Relaxed structures: Fm-3m Pt(100) on C2/m Ni3Sn4(100)

8 cells of Pt(100) on 3 of Ni3Sn4(100), with [001] along [010]; the film is strained by +2.7% and −0.9% in the plane and −1.2% along its normal. The learned potential PET-MAD placed the film on the substrate, for up to three pairs of terminations. DFT then relaxed up to 6 Å on each side of the interface, with the rest of the substrate held and the rest of the film rigid, and the same atoms of each slab alone.

The interface (Ni18Pt48Sn24), relaxed in r2SCAN+rVV10:
90
Lattice="4.0406 0 0 0 15.6015 0 0 0 35.84" pbc="T T F"
Sn 2.018 0.593 7.031
Sn 2.018 5.794 7.031
Sn 2.018 10.994 7.031
Sn 4.037 3.583 7.966
Sn 4.037 8.783 7.966
Sn 4.037 13.984 7.966
Ni 4.037 1.033 8.749
Ni 4.037 6.234 8.749
Ni 4.037 11.434 8.749
Ni 2.02 4.712 9.483
Ni 2.02 9.912 9.483
Ni 2.02 15.113 9.483
Sn 2.018 2.146 9.93
Sn 2.018 7.347 9.93
Sn 2.018 12.547 9.93
Sn 4.04 4.986 11.098
Sn 4.04 10.187 11.098
Sn 4.04 15.387 11.098
Ni 2.019 3.622 11.975
Ni 2.019 8.822 11.975
Ni 2.019 14.023 11.975
Sn 0 7.381 12.742
Sn 4.039 12.563 12.696
Sn 4.038 2.338 13.043
Sn 2.017 0.062 13.875
Sn 2.021 10.309 13.973
Sn 2.021 5.029 14.202
Ni 2.021 7.758 14.376
Ni 2.018 12.866 14.351
Ni 2.016 2.496 14.872
Ni 0.002 6.305 15.1
Ni 4.04 11.439 15.216
Ni 4.036 0.924 15.443
Sn 4.038 13.982 15.393
Sn 0.003 8.854 15.713
Sn 4.031 3.268 16.61
Ni 2.007 4.875 16.792
Sn 2.014 12.082 17.076
Sn 2.012 0.658 17.194
Sn 4.025 6.572 17.5
Ni 4.032 10.468 17.552
Ni 4.03 14.659 17.666
Pt 2.008 2.733 18.796
Pt 4.028 4.511 19.106
Pt 4.031 12.476 19.085
Pt 2.006 6.553 19.182
Pt 4.029 8.563 19.195
Pt 2.01 10.414 19.195
Pt 2.01 14.365 19.166
Pt 4.029 0.931 19.27
Pt 2.008 0.792 21.123
Pt 2.008 4.566 21.087
Pt 4.028 6.535 21.133
Pt 4.029 10.508 21.142
Pt 2.009 12.442 21.127
Pt 4.029 14.395 21.121
Pt 4.028 2.731 21.184
Pt 2.009 8.514 21.154
Pt 4.029 0.729 23.067
Pt 2.008 2.692 23.097
Pt 4.028 4.644 23.081
Pt 2.008 6.57 23.075
Pt 4.029 8.525 23.063
Pt 2.009 10.486 23.074
Pt 4.029 12.45 23.078
Pt 2.009 14.4 23.061
Pt 2.008 0.74 24.996
Pt 4.029 2.69 24.996
Pt 2.008 4.64 24.996
Pt 4.029 6.59 24.996
Pt 2.008 8.541 24.996
Pt 4.029 10.491 24.996
Pt 2.008 12.441 24.996
Pt 4.029 14.391 24.996
Pt 4.028 0.74 26.931
Pt 2.008 2.69 26.931
Pt 4.028 4.641 26.931
Pt 2.008 6.591 26.931
Pt 4.028 8.541 26.931
Pt 2.008 10.491 26.931
Pt 4.028 12.441 26.931
Pt 2.008 14.392 26.931
Pt 2.007 0.741 28.819
Pt 4.027 2.692 28.819
Pt 2.007 4.642 28.819
Pt 4.027 6.592 28.819
Pt 2.007 8.542 28.819
Pt 4.027 10.492 28.819
Pt 2.007 12.443 28.819
Pt 4.027 14.393 28.819

The strained slab of Fm-3m Pt(100) alone (Pt48), relaxed in r2SCAN+rVV10:
48
Lattice="4.0406 0 0 0 15.6015 0 0 0 23.04" pbc="T T F"
Pt 4.029 0.707 6.755
Pt 2.009 2.657 6.755
Pt 4.029 4.608 6.755
Pt 2.008 6.558 6.755
Pt 4.028 8.508 6.755
Pt 2.008 10.458 6.755
Pt 4.029 12.408 6.755
Pt 2.009 14.358 6.755
Pt 2.008 0.707 8.641
Pt 4.029 2.657 8.641
Pt 2.009 4.607 8.641
Pt 4.028 6.558 8.641
Pt 2.008 8.508 8.641
Pt 4.028 10.458 8.641
Pt 2.009 12.408 8.641
Pt 4.029 14.358 8.641
Pt 4.028 0.707 10.556
Pt 2.008 2.657 10.556
Pt 4.029 4.607 10.556
Pt 2.008 6.558 10.556
Pt 4.028 8.508 10.556
Pt 2.008 10.458 10.556
Pt 4.029 12.408 10.556
Pt 2.008 14.358 10.556
Pt 2.008 0.707 12.485
Pt 4.029 2.657 12.485
Pt 2.008 4.607 12.485
Pt 4.029 6.558 12.485
Pt 2.008 8.508 12.485
Pt 4.029 10.458 12.485
Pt 2.008 12.408 12.485
Pt 4.029 14.358 12.485
Pt 4.028 0.707 14.421
Pt 2.008 2.658 14.421
Pt 4.028 4.608 14.421
Pt 2.008 6.558 14.421
Pt 4.028 8.508 14.421
Pt 2.008 10.458 14.421
Pt 4.028 12.409 14.421
Pt 2.008 14.359 14.421
Pt 2.007 0.709 16.308
Pt 4.027 2.659 16.308
Pt 2.007 4.609 16.308
Pt 4.027 6.559 16.308
Pt 2.007 8.509 16.308
Pt 4.027 10.46 16.308
Pt 2.007 12.41 16.308
Pt 4.027 14.36 16.308

The interface (Ni18Pt48Sn24), relaxed in r2SCAN+rVV10:
90
Lattice="4.0406 0 0 0 15.6015 0 0 0 35.84" pbc="T T F"
Sn 4.038 3.752 7.015
Sn 4.038 8.953 7.015
Sn 4.038 14.153 7.015
Ni 0 1.063 7.8
Ni 0 6.263 7.8
Ni 0 11.464 7.8
Ni 2.018 4.776 8.471
Ni 2.018 9.976 8.471
Ni 2.018 15.177 8.471
Sn 2.018 2.205 8.767
Sn 2.018 7.406 8.767
Sn 2.018 12.607 8.767
Sn 4.04 4.99 10.086
Sn 4.04 10.19 10.086
Sn 4.04 15.391 10.086
Ni 2.02 3.611 10.92
Ni 2.02 8.811 10.92
Ni 2.02 14.012 10.92
Sn 0 2.22 11.727
Sn 0 7.42 11.727
Sn 0 12.621 11.727
Sn 2.042 10.33 12.851
Sn 2.079 15.562 12.929
Sn 1.927 5.13 12.958
Ni 2.003 2.514 13.428
Ni 1.989 7.709 13.416
Ni 2.062 12.967 13.372
Ni 0.054 11.452 14.15
Ni 0.06 1.056 14.314
Ni 3.903 6.232 14.339
Sn 4.022 8.842 14.722
Sn 3.947 3.664 14.785
Sn 0.102 14.082 14.778
Sn 2.101 11.637 15.664
Sn 2.204 1.084 16.024
Sn 1.766 6.537 16.012
Ni 0.156 10.448 16.706
Ni 3.657 5.291 17.03
Ni 0.289 15.419 17.095
Sn 1.33 3.487 17.386
Sn 2.325 9.052 17.464
Sn 2.536 13.636 17.503
Pt 2.616 11.415 19.042
Pt 0.874 1.568 19.084
Pt 1.099 5.5 19.13
Pt 3.085 7.188 19.059
Pt 3.139 3.62 19.197
Pt 0.517 9.51 19.194
Pt 0.609 13.358 19.221
Pt 2.855 15.452 19.291
Pt 0.851 7.481 21.098
Pt 2.711 9.452 21.114
Pt 0.694 11.409 21.145
Pt 2.893 1.712 21.192
Pt 0.922 3.592 21.186
Pt 2.913 5.537 21.195
Pt 2.729 13.323 21.175
Pt 0.825 15.34 21.196
Pt 0.83 1.667 23.125
Pt 2.86 3.624 23.14
Pt 0.828 5.574 23.11
Pt 2.813 7.522 23.077
Pt 0.759 9.447 23.078
Pt 2.776 11.386 23.099
Pt 0.764 13.348 23.113
Pt 2.821 15.305 23.095
Pt 2.816 1.66 25.027
Pt 0.795 3.61 25.027
Pt 2.816 5.56 25.027
Pt 0.795 7.51 25.027
Pt 2.816 9.46 25.027
Pt 0.795 11.411 25.027
Pt 2.816 13.361 25.027
Pt 0.795 15.311 25.027
Pt 0.795 1.66 26.962
Pt 2.815 3.61 26.962
Pt 0.795 5.561 26.962
Pt 2.815 7.511 26.962
Pt 0.795 9.461 26.962
Pt 2.815 11.411 26.962
Pt 0.795 13.361 26.962
Pt 2.815 15.311 26.962
Pt 2.814 1.661 28.85
Pt 0.794 3.611 28.85
Pt 2.814 5.562 28.85
Pt 0.794 7.512 28.85
Pt 2.814 9.462 28.85
Pt 0.794 11.412 28.85
Pt 2.814 13.363 28.85
Pt 0.794 15.313 28.85

The interface (Ni18Pt48Sn24), relaxed in r2SCAN+rVV10:
90
Lattice="4.0406 0 0 0 15.6015 0 0 0 35.84" pbc="T T F"
Sn 2.019 3.26 6.947
Sn 2.019 8.461 6.947
Sn 2.019 13.661 6.947
Ni 4.039 2.052 7.864
Ni 4.039 7.253 7.864
Ni 4.039 12.453 7.864
Sn 2.02 0.588 8.529
Sn 2.02 5.788 8.529
Sn 2.02 10.989 8.529
Sn 4.04 3.597 9.744
Sn 4.04 8.798 9.744
Sn 4.04 13.998 9.744
Ni 4.039 0.982 10.289
Ni 4.039 6.183 10.289
Ni 4.039 11.383 10.289
Ni 2.02 4.711 11.058
Ni 2.02 9.911 11.058
Ni 2.02 15.112 11.058
Sn 2.017 2.104 11.572
Sn 2.017 7.305 11.572
Sn 2.017 12.505 11.572
Sn 4.037 5.04 12.72
Sn 4.039 15.376 12.736
Sn 4.04 10.262 12.774
Ni 2.014 3.662 13.556
Ni 2.02 8.859 13.629
Ni 2.018 13.987 13.599
Sn 4.033 2.294 14.303
Sn 0.002 7.392 14.345
Sn 4.038 12.628 14.552
Sn 2.012 15.591 15.517
Sn 2.013 5.13 15.684
Sn 2.023 10.432 15.759
Ni 2.009 2.61 16.015
Ni 2.028 7.68 16.001
Ni 2.016 13.002 16.198
Ni 4.032 1.109 16.535
Ni 4.034 6.177 16.895
Sn 0.016 8.736 17.142
Ni 4.035 11.415 17.132
Sn 4.029 14.361 17.438
Sn 4.026 3.429 17.472
Pt 1.994 7.129 18.663
Pt 1.98 10.855 18.956
Pt 4.018 1.059 19.126
Pt 2.001 3.021 19.157
Pt 4.01 5.315 19.228
Pt 1.998 14.731 19.222
Pt 3.997 12.654 19.335
Pt 3.988 8.992 19.574
Pt 4.011 3.099 21.123
Pt 1.986 5.083 21.112
Pt 1.99 1.125 21.173
Pt 1.979 12.806 21.225
Pt 4.008 14.788 21.202
Pt 4 6.962 21.263
Pt 1.973 8.916 21.287
Pt 3.995 10.92 21.326
Pt 4.004 1.165 23.128
Pt 1.985 3.091 23.099
Pt 4.001 4.997 23.123
Pt 1.982 14.813 23.141
Pt 1.978 6.944 23.172
Pt 3.996 8.916 23.177
Pt 1.977 10.895 23.196
Pt 3.999 12.875 23.169
Pt 1.978 1.135 25.072
Pt 3.998 3.086 25.072
Pt 1.978 5.036 25.072
Pt 3.998 6.986 25.072
Pt 1.978 8.936 25.072
Pt 3.998 10.886 25.072
Pt 1.978 12.837 25.072
Pt 3.998 14.787 25.072
Pt 3.998 1.136 27.008
Pt 1.978 3.086 27.008
Pt 3.998 5.036 27.008
Pt 1.978 6.987 27.008
Pt 3.998 8.937 27.008
Pt 1.978 10.887 27.008
Pt 3.998 12.837 27.008
Pt 1.978 14.787 27.008
Pt 1.977 1.137 28.895
Pt 3.997 3.087 28.895
Pt 1.977 5.037 28.895
Pt 3.997 6.988 28.895
Pt 1.977 8.938 28.895
Pt 3.997 10.888 28.895
Pt 1.977 12.838 28.895
Pt 3.997 14.789 28.895
